Relaxed structures from a DFT study of OH adsorbed on Si(110), with one H on each top Si atom

They can include metastable forms and reference structures, such as a clean host or a free molecule. Learned potentials proposed many of the starting structures, and made any amorphous part.

A slab (H25OSi60, net moment 1 μB), relaxed in r2SCAN+rVV10 with the first 24 atoms held:
86
Lattice="11.531 0 0 0 10.8715 0 0 0 27" pbc="T T F"
H 0 0.874 5
H 3.844 0.874 5
H 7.687 0.874 5
H 1.922 3.203 5
H 5.766 3.203 5
H 9.609 3.203 5
H 0 6.309 5
H 3.844 6.309 5
H 7.687 6.309 5
H 1.922 8.639 5
H 5.766 8.639 5
H 9.609 8.639 5
Si 0 0 6.214
Si 3.844 0 6.214
Si 7.687 0 6.214
Si 1.922 4.077 6.214
Si 5.766 4.077 6.214
Si 9.609 4.077 6.214
Si 0 5.436 6.214
Si 3.844 5.436 6.214
Si 7.687 5.436 6.214
Si 1.922 9.513 6.214
Si 5.766 9.513 6.214
Si 9.609 9.513 6.214
Si 0 1.359 8.13
Si 3.844 1.366 8.116
Si 7.688 1.36 8.129
Si 1.92 2.72 8.133
Si 5.767 2.72 8.131
Si 9.61 2.72 8.13
Si 3.843 6.794 8.13
Si 7.689 6.795 8.129
Si 11.529 6.795 8.129
Si 1.921 8.152 8.13
Si 5.766 8.152 8.13
Si 9.609 8.156 8.13
Si 0.002 0 10.05
Si 7.685 -0.001 10.047
Si 5.768 4.082 10.049
Si 3.842 5.434 10.05
Si 1.923 9.514 10.048
Si 5.765 9.513 10.047
Si 3.844 10.865 10.022
Si 1.918 4.079 10.055
Si 9.611 4.076 10.053
Si 7.692 5.441 10.052
Si 11.529 5.444 10.053
Si 9.609 9.515 10.05
Si 3.839 1.397 11.875
Si 0.009 1.354 11.972
Si 7.68 1.354 11.968
Si 1.921 2.72 11.982
Si 5.763 2.712 11.968
Si 9.61 2.704 11.967
Si 0.005 6.812 11.97
Si 3.844 6.793 11.968
Si 7.684 6.806 11.97
Si 1.937 8.17 11.976
Si 5.755 8.163 11.972
Si 9.609 8.165 11.976
Si 0.019 0.004 13.892
Si 1.914 4.089 13.893
Si 5.763 4.095 13.868
Si 9.613 4.078 13.866
Si 3.836 5.431 13.884
Si 7.695 5.424 13.873
Si 11.526 5.433 13.87
Si 9.614 9.543 13.883
Si 7.671 10.865 13.882
Si 1.856 9.406 13.979
Si 5.838 9.392 13.975
O 3.762 1.112 14.79
Si 3.848 10.32 14.849
H 1.493 8.382 15.011
H 6.219 8.371 15.004
H 0.005 0.882 15.101
H 7.672 0.877 15.091
H 1.893 3.237 15.117
H 5.779 3.225 15.093
H 9.614 3.216 15.088
H 3.852 6.313 15.093
H 7.704 6.272 15.102
H 11.5 6.285 15.097
H 9.608 8.668 15.096
H 4.507 1.604 15.154
H 3.87 9.915 16.288

A slab (H25OSi60, net moment 1 μB), relaxed in r2SCAN+rVV10 with the first 24 atoms held:
86
Lattice="11.531 0 0 0 10.8715 0 0 0 27" pbc="T T F"
H 0 0.874 5
H 3.844 0.874 5
H 7.687 0.874 5
H 1.922 3.203 5
H 5.766 3.203 5
H 9.609 3.203 5
H 0 6.309 5
H 3.844 6.309 5
H 7.687 6.309 5
H 1.922 8.639 5
H 5.766 8.639 5
H 9.609 8.639 5
Si 0 0 6.214
Si 3.844 0 6.214
Si 7.687 0 6.214
Si 1.922 4.077 6.214
Si 5.766 4.077 6.214
Si 9.609 4.077 6.214
Si 0 5.436 6.214
Si 3.844 5.436 6.214
Si 7.687 5.436 6.214
Si 1.922 9.513 6.214
Si 5.766 9.513 6.214
Si 9.609 9.513 6.214
Si 0.003 1.356 8.129
Si 3.843 1.354 8.143
Si 7.688 1.364 8.124
Si 1.922 2.716 8.13
Si 5.762 2.714 8.126
Si 9.615 2.714 8.125
Si -0.001 6.801 8.124
Si 3.842 6.795 8.127
Si 7.687 6.793 8.129
Si 1.923 8.158 8.133
Si 5.765 8.153 8.124
Si 9.607 8.156 8.127
Si 7.683 0.008 10.041
Si 1.91 4.079 10.046
Si 5.761 4.07 10.044
Si 9.618 4.069 10.045
Si 3.838 5.426 10.038
Si 7.692 5.415 10.035
Si 11.529 5.446 10.042
Si 5.768 9.514 10.038
Si 9.605 9.525 10.039
Si 0.002 0.006 10.056
Si 3.847 0.002 10.079
Si 1.925 9.521 10.053
Si 3.85 6.788 11.948
Si 7.691 6.771 11.946
Si 11.529 6.828 11.947
Si 5.772 8.131 11.928
Si 9.593 8.155 11.943
Si 0.007 1.356 11.986
Si 3.843 1.364 12.008
Si 7.685 1.363 11.963
Si 1.919 2.741 11.981
Si 5.762 2.722 11.973
Si 9.614 2.716 11.971
Si 1.944 8.163 11.97
Si 5.804 9.455 13.84
Si 1.891 4.15 13.875
Si 5.754 4.1 13.874
Si 9.611 4.097 13.871
Si 7.685 5.43 13.877
Si 3.838 5.451 13.875
Si 11.504 5.48 13.856
Si 1.917 9.495 13.905
Si 9.584 9.502 13.859
Si 7.67 10.845 13.853
Si 11.508 10.827 13.879
Si 3.46 0.369 14.115
H 2.621 1.426 14.755
H 5.761 8.58 15.045
H 7.659 0.831 15.08
H 11.496 0.815 15.102
H 5.746 3.218 15.091
H 9.635 3.234 15.093
H 1.84 3.36 15.138
H 3.857 6.336 15.08
H 7.688 6.313 15.082
H 11.491 6.351 15.071
H 1.905 8.627 15.122
H 9.571 8.627 15.07
O 4.671 0.185 15.279
H 5.087 1.005 15.577

A slab (H25OSi60, net moment 1 μB), relaxed in r2SCAN+rVV10 with the first 24 atoms held:
86
Lattice="11.531 0 0 0 10.8715 0 0 0 27" pbc="T T F"
H 0 0.874 5
H 3.844 0.874 5
H 7.687 0.874 5
H 1.922 3.203 5
H 5.766 3.203 5
H 9.609 3.203 5
H 0 6.309 5
H 3.844 6.309 5
H 7.687 6.309 5
H 1.922 8.639 5
H 5.766 8.639 5
H 9.609 8.639 5
Si 0 0 6.214
Si 3.844 0 6.214
Si 7.687 0 6.214
Si 1.922 4.077 6.214
Si 5.766 4.077 6.214
Si 9.609 4.077 6.214
Si 0 5.436 6.214
Si 3.844 5.436 6.214
Si 7.687 5.436 6.214
Si 1.922 9.513 6.214
Si 5.766 9.513 6.214
Si 9.609 9.513 6.214
Si 0 1.359 8.128
Si 3.844 1.359 8.128
Si 7.687 1.362 8.128
Si 1.922 2.716 8.124
Si 5.765 2.719 8.129
Si 9.61 2.719 8.129
Si 0.001 6.795 8.13
Si 3.843 6.795 8.13
Si 7.687 6.795 8.128
Si 1.922 8.154 8.131
Si 5.766 8.154 8.129
Si 9.609 8.153 8.129
Si 0.001 0 10.047
Si 3.844 0 10.047
Si 7.687 0.004 10.046
Si 1.922 4.077 10.042
Si 5.766 4.078 10.049
Si 9.609 4.079 10.049
Si 7.687 5.437 10.047
Si 5.767 9.515 10.045
Si 9.608 9.516 10.045
Si 0.001 5.436 10.053
Si 3.843 5.436 10.053
Si 1.922 9.511 10.053
Si 3.849 1.354 11.969
Si 7.687 1.359 11.969
Si 11.527 1.354 11.968
Si 1.923 2.705 11.961
Si 5.766 2.719 11.968
Si 9.609 2.718 11.967
Si -0.001 6.804 11.967
Si 3.846 6.803 11.969
Si 7.687 6.797 11.965
Si 1.923 8.162 11.984
Si 5.769 8.16 11.967
Si 9.605 8.16 11.966
Si 1.923 4.133 13.801
Si 3.849 0 13.888
Si 5.77 4.081 13.882
Si 9.605 4.083 13.879
Si 3.853 5.429 13.886
Si 7.687 5.431 13.877
Si 11.523 5.429 13.883
Si 1.923 9.535 13.896
Si 5.765 9.523 13.879
Si 9.609 9.523 13.878
Si 7.687 10.864 13.88
Si 11.527 10.869 13.885
H 3.868 0.884 15.09
H 7.689 0.869 15.091
H 11.512 0.883 15.087
H 5.771 3.21 15.096
H 9.605 3.213 15.094
H 0.011 6.297 15.1
H 3.831 6.298 15.101
H 7.689 6.303 15.091
H 5.769 8.644 15.088
H 9.607 8.644 15.087
H 1.921 8.655 15.104
H 2.058 2.516 15.989
O 2.067 1.984 16.797
H 1.376 2.372 17.34
